Relaxed crystal structures

PbS (Fm-3m), relaxed in rev-vdW-DF2:
{"group": "Fm-3m", "cell": {"a": 5.966}, "sites": [["Pb", "4a", 0, 0, 0], ["S", "4b", 0.5, 0.5, 0.5]]}

PbS2 (Pa-3), relaxed in rev-vdW-DF2:
{"group": "Pa-3", "cell": {"a": 6.919}, "sites": [["Pb", "4a", 0, 0, 0], ["S", "8c", 0.4124, 0.4124, 0.4124]]}

PbS2 (I4/mcm), relaxed in rev-vdW-DF2:
{"group": "I4/mcm", "cell": {"a": 6.139, "c": 7.538}, "sites": [["Pb", "4a", 0, 0, 0.25], ["S", "8h", 0.1209, 0.6209, 0]]}

PbS3 (P-421m), relaxed in rev-vdW-DF2:
{"group": "P-42_1m", "cell": {"a": 6.807, "c": 3.818}, "sites": [["Pb", "2a", 0, 0, 0], ["S", "2c", 0, 0.5, 0.2231], ["S", "4e", 0.1845, 0.6845, 0.5187]]}

PbS (P63/mmc), relaxed in rev-vdW-DF2:
{"group": "P6_3/mmc", "cell": {"a": 4.156, "c": 14.306}, "sites": [["Pb", "4f", "1/3", "2/3", 0.123], ["S", "2a", 0, 0, 0], ["S", "2d", "1/3", "2/3", 0.75]]}

PbS (R-3m), relaxed in rev-vdW-DF2:
{"group": "R-3m", "cell": {"a": 4.14, "c": 32.502}, "sites": [["Pb", "3a", 0, 0, 0], ["Pb", "6c", 0, 0, 0.1123], ["S", "3b", 0, 0, 0.5], ["S", "6c", 0, 0, 0.2771]]}

PbS (P-6m2), relaxed in r2SCAN:
{"group": "P-6m2", "cell": {"a": 4.146, "c": 10.802}, "sites": [["Pb", "1a", 0, 0, 0], ["Pb", "2i", "2/3", "1/3", 0.3316], ["S", "2h", "1/3", "2/3", 0.1685], ["S", "1b", 0, 0, 0.5]]}

PbS (P-6m2), relaxed in rev-vdW-DF2:
{"group": "P-6m2", "cell": {"a": 4.136, "c": 10.802}, "sites": [["Pb", "1a", 0, 0, 0], ["Pb", "2i", "2/3", "1/3", 0.3315], ["S", "2h", "1/3", "2/3", 0.1682], ["S", "1b", 0, 0, 0.5]]}
